Relaxed crystal structures

LaScNiP2 (P63mc), relaxed in r2SCAN:
{"group": "P6_3mc", "cell": {"a": 4.024, "c": 13.57}, "sites": [["La", "2b", "1/3", "2/3", 0], ["Sc", "2b", "1/3", "2/3", 0.2651], ["Ni", "2a", 0, 0, 0.1748], ["P", "2a", 0, 0, 0.357], ["P", "2b", "1/3", "2/3", 0.6382]]}

FeS2 (Pnnm), no spin, relaxed in r2SCAN:
{"group": "Pnnm", "cell": {"a": 4.431, "b": 5.4, "c": 3.379}, "sites": [["Fe", "2a", 0, 0, 0], ["S", "4g", 0.201, 0.3778, 0]]}

ScNi4P2 (P42/mnm), relaxed in r2SCAN:
{"group": "P4_2/mnm", "cell": {"a": 6.916, "c": 3.517}, "sites": [["Sc", "2b", 0, 0, 0.5], ["Ni", "8i", 0.0816, 0.3321, 0], ["P", "4g", 0.2209, 0.7791, 0]]}

NiP3 (Im-3), relaxed in r2SCAN:
{"group": "Im-3", "cell": {"a": 7.795}, "sites": [["Ni", "8c", 0.25, 0.25, 0.25], ["P", "24g", 0, 0.3558, 0.1425]]}
